Relaxed structures from a DFT study of Sb on W's site at the 1/2⟨111⟩ 71° mixed dislocation in W (Im-3m)

They can include metastable forms and reference structures, such as a clean host or a free molecule. Learned potentials proposed many of the starting structures, and made any amorphous part.

The defect in the dipole's cell (SbW608), relaxed in PBEsol with the first 411 atoms held:
609
Lattice="37.532 0 -0.4553 1.2473 31.2353 0.4388 0 0 8.1959" pbc="T T T"
W 36.922 8.81 -0.157
W 25.342 1.913 -0.13
W 33.29 2.059 -0.055
W 29.279 4.149 -0.1
W 21.42 4.219 -0.142
W 37.208 4.397 -0.07
W 25.363 6.362 -0.116
W 33.159 6.452 -0.11
W 17.566 6.561 -0.118
W 29.231 8.595 -0.12
W 21.526 8.669 -0.101
W 17.797 11.057 -0.054
W 37.399 0.061 0.01
W 13.908 8.953 -0.039
W 6.756 9.249 0.12
W 10.371 11.446 0.058
W 6.653 13.708 0.131
W 2.994 11.273 0.212
W 22.564 31.059 0.244
W 3.523 6.744 0.343
W 30.574 30.956 0.372
W 3.838 2.419 0.469
W 34.691 28.949 0.456
W 7.911 0.322 0.568
W 7.907 4.784 0.565
W 15.943 0.062 0.672
W 20.04 2.066 0.737
W 11.978 2.424 0.666
W 35.546 11.012 0.735
W 27.98 1.911 0.811
W 24.043 4.155 0.781
W 31.907 4.207 0.823
W 16.131 4.413 0.751
W 27.957 6.356 0.797
W 20.171 6.474 0.792
W 35.771 6.537 0.798
W 12.288 6.76 0.789
W 24.091 8.611 0.802
W 31.803 8.641 0.783
W 16.423 8.842 0.838
W 20.313 10.959 0.836
W 35.968 2.169 0.872
W 12.826 11.303 0.92
W 16.62 13.393 0.892
W 16.709 17.959 0.935
W 9.076 9.259 1.008
W 9.16 13.718 0.997
W 12.926 15.843 0.955
W 9.161 18.182 1.005
W 5.337 20.39 1.029
W 12.977 20.359 0.983
W 1.452 22.523 1.033
W 16.852 22.491 0.982
W 9.16 22.655 1.008
W 13.052 24.835 1.013
W 5.264 24.85 1.003
W 1.271 26.945 0.972
W 17.036 26.93 1.043
W 9.16 27.111 1.008
W 5.193 29.272 0.968
W 13.122 29.267 1.047
W 5.451 11.428 1.072
W 1.678 13.475 1.123
W 5.385 15.907 1.051
W 1.591 18.018 1.079
W 21.138 28.942 1.104
W 1.912 8.925 1.174
W 25.244 30.956 1.188
W 2.36 4.516 1.311
W 6.277 6.861 1.318
W 33.258 31.059 1.315
W 2.561 0.18 1.399
W 6.558 2.53 1.437
W 37.383 29.07 1.386
W 10.575 0.283 1.526
W 14.682 2.297 1.61
W 10.719 4.663 1.593
W 22.698 1.971 1.667
W 30.627 1.967 1.747
W 26.66 4.128 1.707
W 18.784 4.309 1.671
W 34.549 4.293 1.742
W 22.768 6.404 1.702
W 30.556 6.389 1.712
W 14.949 6.658 1.708
W 26.66 8.584 1.707
W 18.968 8.748 1.732
W 34.368 8.715 1.682
W 11.452 9.096 1.848
W 15.3 11.17 1.795
W 15.421 15.735 1.838
W 7.911 11.514 1.931
W 11.654 13.638 1.864
W 7.902 15.95 1.929
W 11.69 18.141 1.892
W 15.507 20.279 1.878
W 7.886 20.421 1.924
W 4.017 22.598 1.932
W 11.729 22.629 1.912
W 15.649 24.765 1.923
W 7.863 24.883 1.917
W 3.912 27.032 1.891
W 11.777 27.084 1.933
W 7.839 29.327 1.903
W 4.376 9.074 2.019
W 4.16 13.613 1.998
W 4.102 18.114 1.963
W 15.78 29.173 1.978
W 19.877 31.177 2.043
W 0.517 11.131 2.072
W 27.909 30.916 2.146
W 0.861 6.637 2.158
W 35.952 31.177 2.249
W 5.245 0.282 2.342
W 1.129 2.289 2.257
W 5.096 4.655 2.27
W 9.261 2.533 2.429
W 13.256 0.18 2.469
W 17.369 2.176 2.541
W 9.531 6.867 2.54
W 25.342 1.913 2.602
W 29.279 4.149 2.632
W 21.42 4.219 2.59
W 13.451 4.529 2.555
W 25.363 6.362 2.616
W 33.159 6.452 2.622
W 17.566 6.561 2.614
W 29.231 8.595 2.612
W 21.526 8.669 2.631
W 36.922 8.81 2.575
W 37.399 0.061 2.742
W 33.29 2.059 2.677
W 37.208 4.397 2.662
W 13.908 8.953 2.693
W 17.797 11.057 2.678
W 14.137 13.515 2.74
W 10.371 11.446 2.79
W 10.42 15.925 2.807
W 14.206 18.062 2.78
W 6.628 18.173 2.849
W 10.435 20.409 2.82
W 6.588 22.644 2.835
W 14.294 22.57 2.815
W 2.66 24.786 2.824
W 10.456 24.877 2.831
W 6.541 27.09 2.815
W 2.529 29.18 2.769
W 10.478 29.326 2.844
W 6.756 9.249 2.852
W 2.994 11.273 2.944
W 6.653 13.708 2.863
W 2.88 15.809 2.904
W 2.798 20.323 2.869
W 14.401 27.02 2.856
W 18.451 29.062 2.905
W 22.564 31.059 2.976
W 3.523 6.744 3.075
W 30.574 30.956 3.104
W 3.838 2.419 3.201
W 34.69 28.949 3.188
W 7.911 0.322 3.3
W 7.907 4.784 3.297
W 15.943 0.062 3.404
W 11.978 2.424 3.398
W 27.98 1.911 3.543
W 20.04 2.066 3.469
W 24.043 4.155 3.513
W 16.131 4.413 3.483
W 27.957 6.356 3.529
W 20.171 6.474 3.524
W 35.771 6.537 3.53
W 12.288 6.76 3.521
W 24.091 8.611 3.534
W 31.803 8.641 3.515
W 35.546 11.012 3.467
W 35.968 2.169 3.604
W 31.907 4.207 3.555
W 16.423 8.842 3.57
W 20.313 10.959 3.568
W 16.62 13.393 3.624
W 9.076 9.259 3.741
W 12.826 11.303 3.652
W 9.16 13.718 3.729
W 12.926 15.843 3.687
W 16.709 17.959 3.667
W 9.161 18.182 3.737
W 12.977 20.359 3.715
W 16.852 22.491 3.714
W 9.16 22.655 3.74
W 13.052 24.835 3.745
W 5.264 24.85 3.735
W 1.271 26.945 3.704
W 9.16 27.111 3.74
W 5.193 29.272 3.7
W 5.451 11.428 3.804
W 5.385 15.907 3.783
W 1.591 18.018 3.811
W 5.337 20.39 3.761
W 1.452 22.523 3.765
W 17.036 26.93 3.775
W 21.138 28.942 3.835
W 13.122 29.267 3.779
W 1.912 8.925 3.906
W 1.678 13.475 3.855
W 25.244 30.956 3.92
W 2.36 4.516 4.043
W 6.277 6.861 4.05
W 33.258 31.059 4.047
W 2.561 0.18 4.131
W 37.383 29.07 4.118
W 6.558 2.53 4.169
W 10.576 0.283 4.258
W 14.682 2.297 4.342
W 10.719 4.663 4.325
W 22.698 1.971 4.399
W 26.66 4.128 4.439
W 18.784 4.309 4.403
W 22.768 6.404 4.434
W 30.556 6.389 4.444
W 14.949 6.658 4.44
W 26.66 8.584 4.439
W 34.368 8.715 4.414
W 30.627 1.967 4.479
W 34.549 4.293 4.474
W 18.968 8.748 4.464
W 15.3 11.17 4.526
W 11.452 9.096 4.58
W 11.655 13.638 4.596
W 15.421 15.735 4.57
W 11.69 18.141 4.624
W 15.507 20.279 4.61
W 11.729 22.629 4.644
W 7.863 24.883 4.649
W 3.912 27.032 4.623
W 7.839 29.327 4.635
W 7.911 11.514 4.663
W 4.16 13.613 4.73
W 7.902 15.95 4.661
W 4.102 18.114 4.695
W 7.886 20.421 4.656
W 4.017 22.598 4.664
W 15.649 24.765 4.655
W 11.777 27.084 4.665
W 15.78 29.173 4.71
W 4.376 9.074 4.751
W 0.517 11.131 4.804
W 19.877 31.177 4.775
W 0.861 6.637 4.89
W 27.908 30.916 4.878
W 1.129 2.289 4.989
W 5.096 4.655 5.002
W 35.952 31.177 4.981
W 5.245 0.282 5.074
W 13.256 0.18 5.201
W 9.261 2.533 5.161
W 25.342 1.913 5.334
W 17.369 2.176 5.273
W 21.42 4.219 5.322
W 13.451 4.529 5.287
W 25.363 6.362 5.348
W 17.566 6.561 5.346
W 9.53 6.866 5.272
W 29.231 8.595 5.344
W 36.922 8.81 5.307
W 33.29 2.059 5.409
W 29.279 4.149 5.364
W 37.207 4.397 5.394
W 33.159 6.452 5.354
W 21.526 8.669 5.363
W 13.908 8.953 5.425
W 17.797 11.057 5.41
W 37.399 0.061 5.474
W 10.371 11.446 5.522
W 14.137 13.515 5.472
W 10.42 15.925 5.539
W 14.206 18.062 5.511
W 14.294 22.57 5.547
W 6.541 27.09 5.547
W 2.529 29.18 5.501
W 6.756 9.249 5.584
W 6.653 13.708 5.595
W 2.88 15.809 5.636
W 6.628 18.173 5.581
W 2.798 20.323 5.601
W 10.435 20.409 5.552
W 6.588 22.644 5.567
W 2.66 24.786 5.556
W 10.456 24.877 5.563
W 14.401 27.02 5.588
W 18.451 29.062 5.637
W 10.478 29.326 5.576
W 2.994 11.273 5.676
W 22.564 31.059 5.708
W 3.523 6.744 5.807
W 30.574 30.956 5.836
W 3.838 2.419 5.933
W 34.69 28.949 5.92
W 7.911 0.322 6.032
W 7.907 4.784 6.029
W 15.943 0.062 6.136
W 11.978 2.424 6.13
W 20.04 2.066 6.201
W 24.043 4.155 6.245
W 16.131 4.413 6.215
W 31.803 8.641 6.246
W 35.546 11.012 6.199
W 27.98 1.911 6.275
W 35.968 2.169 6.336
W 31.907 4.207 6.287
W 27.957 6.356 6.261
W 20.171 6.474 6.256
W 35.771 6.537 6.262
W 12.288 6.76 6.253
W 24.091 8.611 6.266
W 16.423 8.842 6.302
W 20.313 10.959 6.3
W 12.826 11.303 6.384
W 16.62 13.393 6.356
W 12.926 15.843 6.419
W 16.709 17.959 6.399
W 12.977 20.359 6.447
W 16.852 22.491 6.446
W 1.271 26.945 6.436
W 5.193 29.272 6.432
W 9.076 9.26 6.472
W 5.451 11.428 6.536
W 9.16 13.718 6.46
W 5.385 15.907 6.515
W 1.591 18.018 6.543
W 9.161 18.182 6.469
W 5.337 20.39 6.493
W 1.452 22.523 6.497
W 9.16 22.655 6.472
W 13.052 24.835 6.477
W 5.264 24.85 6.467
W 17.036 26.93 6.507
W 9.16 27.111 6.472
W 13.122 29.267 6.511
W 1.912 8.925 6.638
W 1.678 13.475 6.587
W 21.138 28.942 6.567
W 25.244 30.956 6.652
W 2.36 4.516 6.775
W 6.277 6.861 6.782
W 33.258 31.059 6.779
W 2.561 0.18 6.863
W 6.558 2.53 6.901
W 37.383 29.07 6.85
W 10.575 0.283 6.99
W 22.698 1.971 7.132
W 14.682 2.297 7.074
W 18.784 4.309 7.135
W 10.719 4.663 7.057
W 34.368 8.715 7.146
W 30.627 1.967 7.211
W 26.66 4.128 7.171
W 34.549 4.293 7.206
W 22.768 6.404 7.166
W 30.556 6.389 7.176
W 14.949 6.658 7.172
W 26.66 8.584 7.171
W 18.968 8.748 7.196
W 11.452 9.096 7.312
W 15.3 11.17 7.259
W 11.654 13.638 7.328
W 15.421 15.735 7.302
W 15.507 20.279 7.342
W 7.911 11.514 7.395
W 7.902 15.95 7.393
W 4.102 18.114 7.427
W 11.69 18.141 7.356
W 7.886 20.421 7.388
W 4.017 22.598 7.396
W 11.729 22.629 7.376
W 15.649 24.765 7.387
W 7.863 24.883 7.381
W 3.912 27.032 7.355
W 11.777 27.084 7.397
W 15.78 29.173 7.442
W 7.839 29.327 7.367
W 4.376 9.074 7.483
W 0.517 11.131 7.536
W 4.16 13.613 7.462
W 19.877 31.177 7.507
W 0.861 6.637 7.622
W 27.909 30.916 7.61
W 1.129 2.289 7.721
W 5.096 4.655 7.734
W 35.952 31.177 7.713
W 5.245 0.282 7.806
W 13.256 0.18 7.933
W 9.261 2.532 7.893
W 17.369 2.176 8.005
W 13.451 4.529 8.019
W 9.531 6.866 8.004
W 14.137 13.515 8.204
W 14.206 18.062 8.244
W 2.529 29.18 8.234
W 10.42 15.925 8.271
W 6.628 18.173 8.313
W 2.798 20.323 8.333
W 10.435 20.409 8.284
W 6.588 22.644 8.299
W 14.294 22.57 8.279
W 2.66 24.786 8.288
W 10.456 24.877 8.295
W 14.401 27.02 8.32
W 6.541 27.09 8.279
W 10.478 29.326 8.308
W 2.88 15.809 8.368
W 18.451 29.062 8.369
W 33.023 10.913 -0.154
W 36.726 13.341 -0.214
W 25.384 10.829 -0.106
W 29.193 13.062 -0.136
W 21.613 13.177 -0.065
W 26.281 24.379 0.171
W 22.367 26.711 0.158
W 26.559 28.707 0.285
W 30.726 26.587 0.444
W 35.305 20.107 0.646
W 34.962 24.603 0.557
W 31.718 13.124 0.749
W 35.434 15.553 0.689
W 31.668 17.622 0.718
W 31.452 22.167 0.699
W 27.934 10.816 0.79
W 24.129 13.097 0.824
W 27.919 15.276 0.785
W 24.159 17.596 0.848
Sb 27.91 19.728 0.783
W 20.398 15.503 0.875
W 20.519 20.069 0.915
W 24.363 22.146 0.861
W 20.869 24.582 1.004
W 25.099 26.58 1.12
W 29.262 28.709 1.277
W 29.55 24.385 1.398
W 33.462 26.724 1.404
W 37.809 20.227 1.524
W 33.912 22.313 1.544
W 37.582 24.702 1.461
W 34.23 13.22 1.634
W 37.921 15.684 1.57
W 34.145 17.763 1.593
W 30.483 10.847 1.684
W 22.842 10.878 1.73
W 26.658 13.054 1.71
W 30.44 15.323 1.666
W 26.642 17.475 1.736
W 30.421 19.812 1.666
W 26.73 22.028 1.726
W 19.111 13.279 1.779
W 22.893 15.394 1.758
W 19.2 17.846 1.82
W 22.989 19.937 1.793
W 19.396 22.397 1.874
W 23.528 24.481 1.922
W 19.688 26.827 1.962
W 23.84 28.817 2.047
W 27.914 26.456 2.15
W 31.983 28.822 2.245
W 36.146 26.842 2.33
W 36.434 22.429 2.418
W 32.3 24.497 2.372
W 36.726 13.341 2.518
W 32.942 15.428 2.542
W 36.63 17.896 2.473
W 32.841 19.967 2.511
W 25.384 10.828 2.626
W 33.023 10.915 2.577
W 29.193 13.062 2.597
W 25.397 15.306 2.641
W 29.17 17.528 2.586
W 29.063 21.991 2.595
W 21.613 13.176 2.666
W 17.91 15.619 2.722
W 21.682 17.723 2.704
W 25.454 19.795 2.651
W 18.023 20.183 2.767
W 21.91 22.287 2.751
W 18.254 24.679 2.831
W 26.277 24.388 2.909
W 22.367 26.712 2.89
W 26.559 28.708 3.017
W 30.726 26.587 3.176
W 34.961 24.602 3.29
W 35.433 15.554 3.422
W 35.313 20.108 3.38
W 31.447 22.173 3.433
W 27.934 10.818 3.522
W 31.719 13.123 3.482
W 27.919 15.277 3.521
W 31.668 17.621 3.454
W 24.127 13.092 3.557
W 20.399 15.503 3.607
W 24.16 17.599 3.583
W 27.909 19.722 3.561
W 20.519 20.07 3.647
W 24.364 22.148 3.597
W 20.87 24.582 3.736
W 25.095 26.586 3.855
W 29.261 28.709 4.009
W 29.559 24.373 4.124
W 33.463 26.724 4.135
W 37.582 24.702 4.193
W 37.921 15.684 4.301
W 34.144 17.765 4.324
W 37.807 20.226 4.257
W 33.91 22.313 4.274
W 30.483 10.846 4.416
W 26.657 13.055 4.44
W 34.232 13.22 4.366
W 30.434 15.334 4.391
W 26.655 17.51 4.45
W 30.381 19.815 4.376
W 26.745 21.992 4.437
W 22.842 10.879 4.463
W 19.111 13.279 4.51
W 22.895 15.393 4.489
W 22.999 19.937 4.518
W 19.198 17.845 4.551
W 19.394 22.398 4.605
W 23.531 24.483 4.653
W 19.688 26.827 4.694
W 23.84 28.816 4.78
W 27.912 26.45 4.881
W 31.983 28.822 4.978
W 32.298 24.499 5.107
W 36.145 26.842 5.062
W 36.63 17.896 5.207
W 32.822 19.966 5.242
W 36.434 22.429 5.151
W 33.022 10.915 5.309
W 29.194 13.064 5.33
W 36.726 13.341 5.251
W 32.939 15.428 5.275
W 29.172 17.52 5.313
W 29.065 22.003 5.327
W 25.385 10.827 5.359
W 21.612 13.176 5.399
W 25.402 15.316 5.375
W 21.682 17.726 5.436
W 25.439 19.798 5.386
W 17.91 15.619 5.455
W 18.023 20.182 5.499
W 21.911 22.286 5.482
W 26.272 24.367 5.641
W 18.254 24.678 5.563
W 22.365 26.712 5.623
W 26.56 28.707 5.749
W 30.73 26.593 5.905
W 34.96 24.603 6.021
W 35.305 20.108 6.11
W 31.721 13.119 6.212
W 27.918 15.277 6.245
W 35.433 15.553 6.153
W 31.666 17.624 6.179
W 27.91 19.721 6.201
W 31.45 22.17 6.159
W 27.934 10.818 6.253
W 24.129 13.097 6.287
W 20.399 15.504 6.338
W 24.159 17.595 6.308
W 24.367 22.152 6.324
W 20.512 20.07 6.377
W 20.87 24.581 6.467
W 25.099 26.58 6.584
W 29.262 28.71 6.742
W 29.554 24.394 6.856
W 37.582 24.702 6.925
W 33.462 26.725 6.868
W 37.921 15.684 7.034
W 37.807 20.226 6.989
W 33.911 22.314 7.006
W 30.483 10.846 7.149
W 34.231 13.219 7.099
W 30.439 15.323 7.124
W 34.144 17.762 7.057
W 30.366 19.812 7.11
W 22.843 10.88 7.195
W 26.658 13.054 7.173
W 19.11 13.279 7.243
W 22.892 15.394 7.222
W 26.658 17.519 7.177
W 22.98 19.938 7.249
W 26.748 21.98 7.167
W 19.198 17.845 7.284
W 19.395 22.398 7.338
W 23.529 24.482 7.387
W 19.687 26.827 7.426
W 23.841 28.817 7.512
W 27.91 26.456 7.612
W 31.983 28.822 7.711
W 32.301 24.496 7.837
W 36.145 26.842 7.794
W 36.628 17.897 7.938
W 36.432 22.428 7.882
W 32.942 15.428 8.005
W 29.185 17.484 8.027
W 32.832 19.966 7.967
W 29.081 22.038 8.037
W 25.396 15.305 8.1
W 25.398 19.794 8.095
W 17.91 15.619 8.186
W 21.681 17.724 8.167
W 18.02 20.183 8.232
W 21.909 22.286 8.213
W 18.253 24.678 8.295
